Relaxed structures from a DFT study of these cases:
- a Ge dangling bond (backed by two Si and one Ge) with added H near the interface of SiO2 on relaxed Si0.75Ge0.25(001)
- a Ge dangling bond (backed by two Si and one Ge) near the interface of SiO2 on relaxed Si0.75Ge0.25(001)

They can include metastable forms and reference structures, such as a clean host or a free molecule. Learned potentials proposed many of the starting structures, and made any amorphous part.

A periodic cell (Ge24H5O72Si112, net moment 1 μB), relaxed in r2SCAN:
213
Lattice="10.9898 0 0 0 10.9898 0 0.0872 0.6446 30.3031" pbc="T T T"
H 2.735 8.336 0.029
O 10.642 5.238 0.127
O 10.918 0.367 0.295
O 5.288 9.12 0.427
O 3.509 10.948 0.378
Ge 6.608 1.202 0.536
Ge 1.731 7.311 0.538
Si 4.694 4.7 0.696
Si 6.572 6.26 0.714
Si 0.957 1.531 0.828
Si 9.867 10.189 0.772
Si 9.508 4.359 0.889
Si 5.774 8.225 1.72
Si 2.738 0.396 1.796
Si 5.595 2.903 1.929
Si 2.88 5.691 1.881
Si 0.113 8.493 1.913
Si 8.207 0.202 2.041
Si 10.826 2.961 2.188
Si 8.209 5.659 2.253
Si 4.215 7.094 3.228
Si 1.541 9.818 3.229
Si 4.151 1.605 3.259
Si 1.453 4.328 3.26
Si 9.694 7.145 3.313
Si 6.947 9.662 3.267
Si 9.529 1.542 3.478
Si 6.93 4.152 3.459
Ge 5.508 0.112 4.594
Si 2.862 8.446 4.633
Ge 0.071 0.132 4.662
Si 2.806 2.961 4.656
Ge 5.51 5.642 4.678
Ge 0.066 5.694 4.66
Si 8.344 8.447 4.717
Si 8.274 2.901 4.875
Ge 6.872 1.481 6.128
Ge 1.44 1.576 6.065
Si 4.135 4.291 6.096
Si 9.687 4.315 6.101
Ge 6.95 7.043 6.073
Ge 1.47 7.086 6.067
Si 4.163 9.782 6.06
Si 9.687 9.781 6.112
Si 5.539 8.44 7.427
Si 2.813 11.145 7.439
Si 0.048 2.945 7.452
Si 5.503 2.915 7.465
Si 2.805 5.666 7.467
Si 8.329 5.668 7.464
Si 0.059 8.425 7.475
Si 8.317 11.135 7.479
Si 4.151 1.534 8.813
Si 9.675 1.558 8.804
Si 6.973 4.247 8.779
Si 1.436 4.274 8.805
Si 4.187 7.06 8.79
Si 9.666 7.054 8.827
Si 1.461 9.771 8.823
Si 6.933 9.767 8.802
Ge 5.606 5.665 10.125
Si 2.788 2.895 10.151
Si 8.334 2.92 10.176
Ge 0.037 5.634 10.195
Si 2.829 8.405 10.196
Si 8.292 8.435 10.168
Ge 0.055 11.153 10.191
Ge 5.55 11.152 10.188
H 3.15 5.445 10.647
Si 4.05 4.385 11.473
Ge 1.443 1.59 11.619
Ge 6.933 1.608 11.604
Si 9.644 4.27 11.6
Ge 1.421 7.041 11.614
Ge 6.93 7.072 11.593
Si 4.169 9.78 11.579
Si 9.613 9.797 11.551
Si 5.527 3.046 12.932
Si 8.286 5.655 12.942
Si 10.946 8.418 12.892
Si 2.853 11.175 12.946
Si 0.04 2.969 13.01
Si 2.747 5.625 13.047
Si 5.498 8.419 12.975
Si 8.314 11.171 12.963
Si 1.368 9.789 14.141
Si 4.236 1.623 14.275
Si 9.649 1.599 14.331
Si 9.645 6.994 14.289
Si 4.083 7.056 14.331
Si 6.961 9.749 14.28
Si 6.863 4.417 14.351
Si 1.415 4.267 14.463
Si 8.273 3.027 15.624
Si 2.636 8.43 15.568
Si 8.327 8.386 15.649
Ge 0.07 11.148 15.637
Ge 5.668 11.192 15.636
Si 2.818 2.831 15.754
Ge 11.032 5.736 15.824
Ge 5.469 5.817 15.803
Ge 3.744 10.163 16.697
Si 2.003 0.827 16.847
Si 10.111 9.347 16.849
Si 7.1 1.586 16.998
Si 0.873 7.709 16.974
Si 4.197 4.239 17.083
Ge 9.723 4.149 17.184
Si 6.884 7.263 17.15
H 10.733 3.085 17.633
O 8.346 0.964 17.904
O 7.52 6.142 18.137
H 3.954 9.765 18.146
O 3.266 5.074 18.196
O 6.301 8.411 18.186
Si 5.461 2.627 18.273
O 9.714 9.766 18.402
O 1.836 0.676 18.512
O 1.106 7.606 18.625
O 4.336 1.505 18.7
Si 8.722 5.429 18.944
Si 8.824 10.942 19.068
O 0.855 5.117 19.314
Si 2.889 1.51 19.424
O 2.22 2.961 19.39
Si 2.347 4.537 19.421
O 9.749 6.593 19.452
O 6.097 3.144 19.672
Si 0.361 6.617 19.669
Si 6.446 9.074 19.66
O 7.462 10.323 19.687
O 9.707 0.717 20.206
O 4.992 9.596 20.185
O 8.069 4.747 20.27
Si 6.615 4.213 20.747
O 5.523 5.4 20.839
O 6.982 8 20.766
O 3.124 1.067 20.947
O 2.953 4.92 20.86
O 3.785 7.383 20.878
O 0.758 6.93 21.197
Si 4.1 5.891 21.41
Si 4.181 8.862 21.391
Si 10.248 11.3 21.684
O 2.856 9.652 21.846
O 9.932 9.723 21.834
O 0.842 0.48 21.962
Si 2.427 11.197 22.118
O 6.76 3.447 22.151
Si 6.729 8.033 22.373
O 5.254 8.684 22.618
O 9.43 1.126 22.81
Si 0.432 6.649 22.751
O 6.854 6.534 22.94
O 4.039 5.854 23.019
O 10.928 5.152 23.126
O 10.109 7.493 23.124
O 7.825 8.921 23.145
Si 9.434 8.934 23.144
O 2.979 0.596 23.583
O 1.745 6.995 23.642
O 4.988 2.234 23.745
Si 6.344 3.091 23.666
Si 9.056 1.832 24.214
Si 3.096 6.328 24.25
O 7.49 2.158 24.286
O 9.912 3.172 24.35
Si 10.039 4.76 24.429
Si 7.043 5.87 24.404
O 6.2 4.487 24.482
O 8.599 5.487 24.545
O 9.921 9.591 24.501
Si 3.929 1.39 24.626
O 2.775 5.034 25.143
O 3.893 7.403 25.157
O 3.012 2.443 25.43
O 9.368 0.917 25.501
O 6.496 6.943 25.499
O 4.655 11.427 25.73
O 10.836 5.158 25.771
Si 10.076 10.498 25.789
O 0.675 10.684 26.012
Si 3.153 3.862 26.174
Si 5.131 7.517 26.202
O 5.233 9.058 26.689
O 4.609 4.051 26.848
Si 4.497 10.464 27.039
O 9.417 9.794 27.092
O 2.915 10.244 27.294
O 2.165 3.888 27.426
Si 10.579 5.114 27.357
Si 1.441 10.855 27.423
O 4.87 6.591 27.504
O 9.084 5.64 27.702
O 1.383 1.418 27.805
O 10.719 3.596 27.954
Si 5.144 5.064 27.986
O 0.671 6.137 28.02
O 6.713 4.7 28.111
Si 1.188 2.94 28.266
O 5.069 11.091 28.438
Si 10.057 9.514 28.549
O 0.625 9.997 28.526
Si 7.954 5.424 28.834
O 10.09 7.969 28.973
O 4.439 4.9 29.435
Si 0.318 6.96 29.376
O 7.383 6.807 29.504
H 7.409 2.378 29.608
O 9.239 10.322 29.683
O 1.556 3.025 29.829
O 8.568 4.474 30.013
Si 5.07 11.22 30.078

A periodic cell (Ge24H5O72Si112, net moment 1 μB), relaxed in r2SCAN:
213
Lattice="10.9898 0 0 0 10.9898 0 0.0872 0.6446 30.3031" pbc="T T T"
H 2.726 8.354 0.029
O 10.65 5.237 0.121
O 10.907 0.383 0.3
O 5.277 9.137 0.427
O 3.503 10.971 0.376
Ge 6.596 1.219 0.538
Ge 1.724 7.325 0.536
Si 4.684 4.715 0.702
Si 6.563 6.277 0.715
Si 0.945 1.549 0.829
Si 9.857 10.203 0.776
Si 9.505 4.374 0.884
Si 5.761 8.243 1.721
Si 2.729 0.419 1.792
Si 5.582 2.917 1.934
Si 2.868 5.711 1.886
Si 0.105 8.504 1.912
Si 8.194 0.217 2.042
Si 10.812 2.976 2.193
Si 8.209 5.676 2.244
Si 4.207 7.114 3.23
Si 1.535 9.835 3.215
Si 4.133 1.628 3.27
Si 1.437 4.347 3.263
Si 9.683 7.161 3.317
Si 6.932 9.68 3.27
Si 6.93 4.167 3.447
Si 9.516 1.553 3.48
Ge 0.062 0.137 4.647
Ge 5.493 0.132 4.603
Si 2.859 8.484 4.628
Si 2.782 2.988 4.669
Ge 0.048 5.711 4.67
Ge 5.507 5.652 4.662
Si 8.329 8.464 4.718
Si 8.257 2.912 4.875
Ge 1.445 7.144 6.048
Ge 6.847 1.509 6.142
Ge 1.4 1.589 6.058
Si 4.122 4.335 6.091
Si 9.648 4.338 6.109
Ge 6.931 7.059 6.067
Si 4.147 9.813 6.081
Si 9.669 9.805 6.106
Si 10.97 2.936 7.44
Si 2.814 5.764 7.426
Si 5.537 8.459 7.432
Si 2.797 0.201 7.457
Si 8.3 0.161 7.477
Si 5.473 2.945 7.48
Si 8.29 5.683 7.474
Si 0.04 8.457 7.473
H 2.555 3.219 7.819
Si 1.59 4.159 8.668
Si 9.643 1.565 8.821
Si 6.926 4.275 8.806
Si 9.67 7.048 8.808
Si 4.172 7.099 8.801
Si 1.448 9.798 8.82
Si 6.948 9.761 8.807
Si 4.149 1.56 8.855
Si 8.307 2.932 10.185
Ge 0.048 5.61 10.161
Ge 5.519 5.661 10.167
Si 2.825 8.441 10.192
Si 8.303 8.418 10.176
Ge 5.564 11.145 10.188
Ge 0.053 11.171 10.202
Si 2.843 2.917 10.266
Ge 6.958 1.576 11.617
Si 4.17 4.3 11.61
Si 9.661 4.254 11.591
Ge 1.457 7.006 11.565
Ge 6.922 7.057 11.583
Si 4.187 9.779 11.586
Si 9.641 9.772 11.553
Ge 1.449 1.585 11.652
Si 8.297 5.645 12.93
Si 10.981 8.375 12.879
Si 0.044 2.961 13.023
Si 5.569 2.996 12.973
Si 2.795 5.608 12.997
Si 5.514 8.413 12.981
Si 8.34 11.144 12.971
Si 2.873 11.161 12.962
Si 1.393 9.756 14.138
Si 4.264 1.589 14.305
Si 9.663 1.581 14.338
Si 4.096 7.039 14.318
Si 9.666 6.97 14.282
Si 6.979 9.732 14.29
Si 1.448 4.264 14.437
Si 6.899 4.396 14.362
Si 8.298 3.008 15.64
Si 2.658 8.405 15.574
Si 8.348 8.363 15.647
Ge 0.089 11.122 15.629
Si 2.833 2.818 15.749
Ge 5.688 11.162 15.664
Ge 0.069 5.716 15.817
Ge 5.481 5.798 15.793
Ge 3.758 10.136 16.711
Si 2.018 0.809 16.843
Si 10.126 9.33 16.85
Si 7.115 1.573 17.01
Si 0.888 7.692 16.973
Si 4.208 4.226 17.081
Si 6.897 7.241 17.145
Ge 9.756 4.128 17.188
H 10.767 3.068 17.642
O 8.363 0.956 17.914
O 7.532 6.111 18.122
O 3.275 5.067 18.189
O 6.322 8.389 18.186
H 3.944 9.736 18.163
Si 5.47 2.615 18.278
O 9.732 9.755 18.402
O 1.843 0.665 18.508
O 1.115 7.592 18.624
O 4.343 1.49 18.694
Si 8.735 5.409 18.938
Si 8.841 10.928 19.072
O 0.864 5.105 19.313
Si 2.896 1.5 19.419
O 2.233 2.953 19.381
Si 2.358 4.529 19.415
O 9.755 6.579 19.446
O 6.088 3.134 19.684
Si 0.366 6.604 19.667
Si 6.46 9.057 19.657
O 7.479 10.304 19.685
O 9.72 0.705 20.211
O 5.007 9.584 20.179
O 8.076 4.729 20.262
Si 6.619 4.209 20.747
O 5.533 5.403 20.835
O 6.992 7.986 20.768
O 3.129 1.063 20.944
O 2.965 4.911 20.853
O 3.788 7.378 20.873
O 0.758 6.918 21.196
Si 4.107 5.887 21.405
Si 4.189 8.857 21.384
Si 10.257 11.295 21.691
O 2.866 9.649 21.839
O 9.94 9.72 21.846
O 0.851 0.475 21.966
Si 2.435 11.193 22.116
O 6.762 3.454 22.157
Si 6.733 8.025 22.374
O 5.259 8.679 22.613
O 9.44 1.13 22.812
Si 0.431 6.638 22.75
O 6.852 6.529 22.946
O 4.042 5.849 23.014
O 10.923 5.143 23.125
O 10.11 7.485 23.123
O 7.827 8.915 23.147
Si 9.437 8.927 23.151
O 2.987 0.592 23.582
O 1.745 6.985 23.638
O 4.989 2.235 23.747
Si 6.344 3.092 23.67
Si 9.057 1.83 24.218
Si 3.099 6.324 24.244
O 7.492 2.158 24.284
O 9.914 3.169 24.368
Si 10.036 4.759 24.432
Si 7.039 5.868 24.412
O 6.196 4.485 24.492
O 8.595 5.482 24.548
O 9.918 9.575 24.513
Si 3.931 1.389 24.627
O 2.782 5.03 25.14
O 3.892 7.404 25.148
O 3.011 2.439 25.433
O 9.359 0.908 25.5
O 6.492 6.944 25.505
O 4.658 11.427 25.73
O 10.833 5.172 25.769
Si 10.07 10.493 25.794
O 0.668 10.683 26.016
Si 3.149 3.859 26.175
Si 5.124 7.519 26.202
O 5.221 9.059 26.694
O 4.601 4.045 26.859
Si 4.492 10.469 27.041
O 9.41 9.794 27.099
O 2.908 10.26 27.3
O 2.151 3.892 27.418
Si 10.569 5.132 27.354
Si 1.432 10.864 27.428
O 4.854 6.592 27.5
O 9.074 5.659 27.699
O 1.361 1.428 27.806
O 10.706 3.613 27.952
Si 5.134 5.069 27.99
O 0.663 6.154 28.013
O 6.705 4.712 28.112
Si 1.171 2.951 28.263
O 5.066 11.1 28.438
O 0.619 10.004 28.532
Si 10.05 9.521 28.558
Si 7.945 5.442 28.831
O 10.081 7.977 28.987
O 4.431 4.912 29.441
Si 0.316 6.97 29.375
O 7.369 6.823 29.502
H 7.397 2.402 29.612
O 9.231 10.334 29.686
O 1.54 3.041 29.826
O 8.561 4.493 30.01
Si 5.063 11.236 30.077

A periodic cell (Ge24H5O72Si112, net moment 1 μB), relaxed in r2SCAN:
213
Lattice="10.9898 0 0 0 10.9898 0 0.0872 0.6446 30.3031" pbc="T T T"
H 2.732 8.343 0.032
O 10.648 5.235 0.12
O 10.919 0.363 0.305
O 5.307 9.12 0.414
O 3.51 10.933 0.375
Ge 6.61 1.204 0.536
Ge 1.729 7.316 0.539
Si 4.697 4.705 0.702
Si 6.58 6.262 0.724
Si 0.962 1.526 0.83
Si 9.867 10.187 0.787
Si 9.515 4.357 0.882
Si 5.778 8.232 1.718
Si 2.744 0.382 1.794
Si 5.597 2.904 1.93
Si 2.878 5.699 1.883
Si 0.115 8.49 1.927
Si 8.206 0.206 2.05
Si 10.826 2.959 2.184
Si 8.225 5.657 2.258
Si 4.211 7.116 3.218
Si 1.537 9.817 3.242
Si 4.156 1.594 3.25
Si 1.441 4.333 3.252
Si 9.701 7.145 3.332
Si 6.947 9.663 3.272
Si 9.527 1.55 3.483
Si 6.937 4.151 3.456
Ge 5.513 0.115 4.601
Si 2.789 2.95 4.621
Ge 5.513 5.664 4.649
Ge 0.069 0.137 4.671
Ge 0.074 5.689 4.688
Si 2.867 8.449 4.652
Si 8.342 8.447 4.727
Si 8.272 2.904 4.885
Si 4.156 4.261 6.014
Ge 6.887 1.47 6.141
Ge 1.437 1.588 6.07
Si 9.672 4.32 6.123
Ge 6.939 7.047 6.079
Ge 1.497 7.073 6.092
Si 4.16 9.8 6.073
Si 9.701 9.769 6.117
Si 5.499 2.923 7.442
Si 5.542 8.464 7.434
Si 2.809 0.18 7.452
Si 0.028 2.94 7.463
Si 8.302 5.673 7.484
Si 0.072 8.418 7.495
Si 8.329 11.124 7.488
Si 2.933 5.53 7.615
H 3.913 4.572 8.43
Si 4.126 1.59 8.818
Si 9.646 1.575 8.82
Si 6.902 4.29 8.8
Si 4.175 7.148 8.83
Si 9.633 7.08 8.832
Si 1.435 9.813 8.829
Si 6.92 9.791 8.818
Si 1.359 4.274 8.852
Si 2.775 2.959 10.194
Si 8.293 2.95 10.177
Ge 5.518 5.702 10.183
Ge 10.969 5.658 10.206
Si 2.804 8.47 10.207
Si 8.269 8.452 10.188
Ge 0.039 11.186 10.213
Ge 5.526 11.187 10.188
Ge 1.454 1.603 11.639
Ge 6.939 1.601 11.615
Si 4.133 4.314 11.57
Si 9.621 4.271 11.616
Ge 1.429 7.038 11.584
Ge 6.92 7.073 11.61
Si 4.17 9.804 11.596
Si 9.623 9.792 11.561
Si 10.966 8.403 12.894
Si 5.535 3.023 12.955
Si 11.025 2.973 13.016
Si 2.777 5.619 12.989
Si 8.276 5.658 12.961
Si 5.501 8.432 12.986
Si 2.854 11.183 12.971
Si 8.321 11.165 12.973
Si 1.37 9.784 14.15
Si 4.247 1.613 14.305
Si 9.647 1.602 14.338
Si 9.653 6.99 14.295
Si 4.074 7.056 14.315
Si 6.962 9.754 14.296
Si 1.432 4.282 14.437
Si 6.861 4.413 14.367
Si 8.274 3.027 15.636
Si 2.638 8.425 15.574
Ge 0.067 11.146 15.64
Si 8.332 8.384 15.653
Ge 5.67 11.185 15.664
Si 2.816 2.838 15.753
Ge 0.058 5.734 15.822
Ge 5.455 5.82 15.8
Ge 3.741 10.156 16.71
Si 2.001 0.829 16.846
Si 10.11 9.347 16.856
Si 7.101 1.589 17.013
Si 0.874 7.708 16.979
Si 4.189 4.246 17.09
Si 6.879 7.26 17.146
Ge 9.735 4.149 17.183
H 10.739 3.083 17.639
O 8.345 0.972 17.923
O 7.514 6.132 18.128
O 3.256 5.077 18.204
O 6.303 8.408 18.186
H 3.931 9.758 18.162
Si 5.455 2.632 18.278
O 9.716 9.769 18.409
O 1.827 0.681 18.512
O 1.103 7.605 18.63
O 4.326 1.51 18.694
Si 8.72 5.428 18.937
Si 8.824 10.941 19.078
O 0.846 5.118 19.328
Si 2.882 1.513 19.423
O 2.212 2.962 19.399
Si 2.339 4.538 19.43
O 9.74 6.596 19.449
O 6.081 3.139 19.686
Si 0.352 6.62 19.673
Si 6.445 9.069 19.66
O 7.464 10.316 19.694
O 9.705 0.714 20.219
O 4.992 9.593 20.186
O 8.064 4.742 20.261
Si 6.612 4.214 20.749
O 5.521 5.403 20.841
O 6.977 7.991 20.764
O 3.123 1.065 20.945
O 2.948 4.92 20.868
O 3.778 7.382 20.879
O 0.743 6.94 21.201
Si 4.098 5.891 21.412
Si 4.178 8.86 21.391
Si 10.25 11.299 21.695
O 2.855 9.652 21.848
O 9.939 9.722 21.849
O 0.844 0.484 21.967
Si 2.428 11.198 22.118
O 6.766 3.457 22.157
Si 6.725 8.027 22.371
O 5.25 8.678 22.618
O 9.434 1.124 22.823
Si 0.429 6.653 22.756
O 6.853 6.53 22.942
O 4.042 5.854 23.022
O 10.924 5.155 23.126
O 10.112 7.498 23.147
O 7.819 8.918 23.139
Si 9.428 8.935 23.154
O 2.982 0.599 23.583
O 1.746 6.993 23.642
O 4.99 2.237 23.745
Si 6.346 3.094 23.669
Si 9.057 1.836 24.223
O 7.49 2.16 24.291
Si 3.097 6.329 24.25
O 9.912 3.176 24.354
Si 10.037 4.765 24.431
Si 7.041 5.87 24.409
O 6.199 4.487 24.49
O 9.888 9.596 24.518
Si 3.931 1.393 24.624
O 8.597 5.49 24.552
O 2.778 5.036 25.147
O 3.891 7.406 25.157
O 3.015 2.445 25.432
O 9.37 0.93 25.516
O 6.494 6.945 25.502
O 4.657 11.428 25.727
O 10.838 5.163 25.771
Si 10.066 10.504 25.8
O 0.668 10.671 26.014
Si 3.154 3.863 26.176
Si 5.129 7.52 26.203
O 5.23 9.06 26.691
O 4.608 4.052 26.855
Si 4.496 10.468 27.036
O 9.408 9.807 27.108
O 2.913 10.251 27.295
O 2.163 3.888 27.426
Si 10.58 5.122 27.357
Si 1.437 10.855 27.423
O 4.865 6.595 27.506
O 9.085 5.649 27.704
O 1.37 1.421 27.796
O 10.719 3.606 27.959
Si 5.143 5.07 27.989
O 0.673 6.146 28.015
O 6.713 4.709 28.111
Si 1.184 2.941 28.264
O 5.072 11.098 28.433
O 0.624 10.001 28.532
Si 10.055 9.519 28.559
Si 7.954 5.432 28.834
O 10.088 7.972 28.977
O 4.441 4.907 29.441
Si 0.32 6.965 29.373
O 7.385 6.812 29.511
H 7.415 2.38 29.609
O 9.239 10.319 29.699
O 1.559 3.015 29.827
O 8.566 4.479 30.012
Si 5.075 11.219 30.073

A periodic cell (Ge24H5O72Si112, charge +1), relaxed in r2SCAN:
213
Lattice="10.9898 0 0 0 10.9898 0 0.0872 0.6446 30.3031" pbc="T T T"
H 2.743 8.342 0.03
O 10.646 5.25 0.135
O 10.92 0.37 0.296
O 5.288 9.128 0.421
O 3.515 10.956 0.37
Ge 6.612 1.205 0.524
Ge 1.732 7.315 0.52
Si 4.693 4.696 0.683
Si 6.57 6.259 0.699
Si 0.957 1.537 0.817
Si 9.868 10.189 0.76
Si 9.508 4.365 0.878
Si 5.775 8.226 1.702
Si 2.74 0.401 1.78
Si 5.602 2.903 1.92
Si 2.874 5.687 1.86
Si 0.114 8.492 1.9
Si 8.208 0.202 2.029
Si 10.824 2.966 2.179
Si 8.205 5.663 2.245
Si 4.153 1.608 3.246
Si 1.447 4.334 3.248
Si 4.215 7.083 3.204
Si 1.543 9.819 3.212
Si 9.691 7.147 3.303
Si 6.951 9.66 3.252
Si 9.531 1.541 3.464
Si 6.933 4.152 3.452
Ge 0.072 0.131 4.647
Ge 5.506 0.107 4.574
Si 2.805 2.966 4.635
Si 2.858 8.429 4.6
Ge 5.51 5.646 4.662
Ge 0.055 5.694 4.653
Si 8.343 8.45 4.708
Si 8.288 2.905 4.864
Ge 1.443 1.584 6.044
Ge 1.46 7.095 6.049
Si 4.178 9.741 6.023
Ge 6.886 1.471 6.103
Si 4.121 4.304 6.074
Si 9.691 4.312 6.111
Ge 6.956 7.035 6.061
Si 9.688 9.786 6.1
Si 5.544 2.969 7.418
Si 5.551 8.425 7.424
Si 2.794 11.091 7.369
Si 0.053 2.929 7.459
Si 2.804 5.689 7.45
Si 8.32 5.666 7.47
Si 0.055 8.434 7.468
Si 8.322 11.135 7.474
Si 4.369 1.339 8.589
Si 9.66 1.569 8.809
Si 1.39 4.343 8.786
Si 6.947 4.281 8.814
Si 4.165 7.077 8.789
Si 9.652 7.069 8.819
Si 6.963 9.741 8.794
Si 1.451 9.783 8.823
H 3.351 2.061 9.583
Si 8.323 2.937 10.184
Ge 5.531 5.678 10.158
Ge 10.989 5.665 10.205
Si 2.821 8.426 10.188
Si 8.297 8.426 10.182
Ge 5.607 11.11 10.211
Ge 0.044 11.168 10.193
Si 2.585 3.175 10.418
Ge 6.959 1.603 11.62
Si 9.631 4.278 11.616
Si 4.186 4.357 11.634
Ge 1.435 7.043 11.593
Ge 6.91 7.076 11.596
Si 4.158 9.786 11.582
Si 9.628 9.787 11.563
Ge 1.377 1.587 11.695
Si 10.969 8.406 12.902
Si 5.552 3.004 12.982
Si 2.773 5.642 13.021
Si 8.271 5.663 12.952
Si 5.497 8.433 12.987
Si 2.862 11.188 12.965
Si 8.327 11.161 12.98
Si 10.989 2.989 13.064
Si 1.374 9.791 14.152
Si 4.248 1.604 14.318
Si 9.652 6.989 14.296
Si 4.082 7.069 14.338
Si 6.963 9.749 14.298
Si 9.628 1.598 14.37
Si 6.873 4.417 14.377
Si 1.434 4.282 14.458
Si 2.638 8.436 15.584
Ge 0.071 11.147 15.647
Si 8.271 3.034 15.662
Si 8.332 8.381 15.655
Ge 5.674 11.178 15.672
Si 2.822 2.835 15.763
Ge 0.052 5.735 15.832
Ge 5.463 5.819 15.81
Ge 3.744 10.159 16.725
Si 2.002 0.831 16.858
Si 10.108 9.347 16.859
Si 7.096 1.587 17.027
Si 0.871 7.713 16.983
Si 4.196 4.244 17.1
Ge 9.742 4.148 17.205
Si 6.886 7.261 17.158
H 10.753 3.079 17.637
O 8.353 0.966 17.909
O 7.527 6.126 18.123
O 3.256 5.085 18.193
O 6.311 8.408 18.191
H 3.94 9.756 18.174
Si 5.455 2.627 18.298
O 9.713 9.768 18.407
O 1.825 0.682 18.516
O 1.103 7.615 18.628
O 4.321 1.508 18.703
Si 8.726 5.434 18.955
Si 8.826 10.944 19.08
O 0.85 5.129 19.315
Si 2.875 1.519 19.433
O 2.211 2.971 19.376
Si 2.341 4.546 19.424
O 9.745 6.606 19.451
O 6.093 3.138 19.693
Si 0.357 6.629 19.678
Si 6.448 9.074 19.669
O 7.459 10.327 19.686
O 9.71 0.721 20.211
O 4.992 9.595 20.183
O 8.067 4.747 20.27
Si 6.615 4.217 20.761
O 5.523 5.404 20.836
O 6.986 8.002 20.772
O 2.954 4.92 20.859
O 3.782 7.385 20.875
O 3.107 1.079 20.954
O 0.757 6.943 21.201
Si 4.1 5.895 21.411
Si 4.178 8.863 21.391
Si 10.241 11.298 21.693
O 2.853 9.656 21.838
O 9.918 9.722 21.828
O 0.834 0.475 21.974
Si 2.42 11.197 22.124
O 6.765 3.458 22.165
Si 6.727 8.034 22.38
O 5.251 8.686 22.617
O 9.417 1.123 22.814
Si 0.433 6.656 22.757
O 6.847 6.533 22.943
O 4.04 5.856 23.018
O 10.929 5.157 23.119
O 10.11 7.498 23.13
Si 9.431 8.937 23.146
O 7.821 8.919 23.156
O 2.981 0.592 23.585
O 1.748 6.999 23.644
O 4.984 2.24 23.748
Si 6.343 3.095 23.679
Si 9.052 1.835 24.218
Si 3.098 6.329 24.25
O 7.486 2.16 24.298
O 9.91 3.174 24.339
Si 10.039 4.762 24.42
Si 7.044 5.872 24.409
O 6.199 4.491 24.495
O 8.601 5.49 24.542
O 9.927 9.606 24.493
Si 3.928 1.39 24.625
O 2.776 5.031 25.139
O 3.896 7.401 25.159
O 3.005 2.437 25.432
O 9.374 0.927 25.507
O 6.502 6.946 25.505
O 4.656 11.424 25.725
O 10.839 5.157 25.763
Si 10.08 10.506 25.785
O 0.679 10.686 26.014
Si 3.15 3.859 26.167
Si 5.134 7.516 26.204
O 5.233 9.056 26.696
O 4.607 4.043 26.843
Si 4.498 10.463 27.032
O 9.418 9.794 27.085
Si 10.579 5.113 27.346
O 2.918 10.247 27.304
O 2.163 3.891 27.421
Si 1.443 10.856 27.424
O 4.872 6.587 27.506
O 9.084 5.642 27.695
O 1.383 1.417 27.817
O 10.716 3.597 27.951
Si 5.144 5.058 27.976
O 0.667 6.135 28.017
O 6.712 4.692 28.11
Si 1.186 2.943 28.258
O 5.077 11.098 28.43
Si 10.056 9.515 28.54
O 0.625 9.995 28.527
Si 7.954 5.423 28.82
O 10.084 7.972 28.974
O 4.44 4.888 29.43
Si 0.313 6.962 29.365
O 7.384 6.805 29.496
H 7.421 2.389 29.605
O 9.238 10.323 29.676
O 1.553 3.037 29.825
O 8.57 4.479 30.007
Si 5.074 11.225 30.063
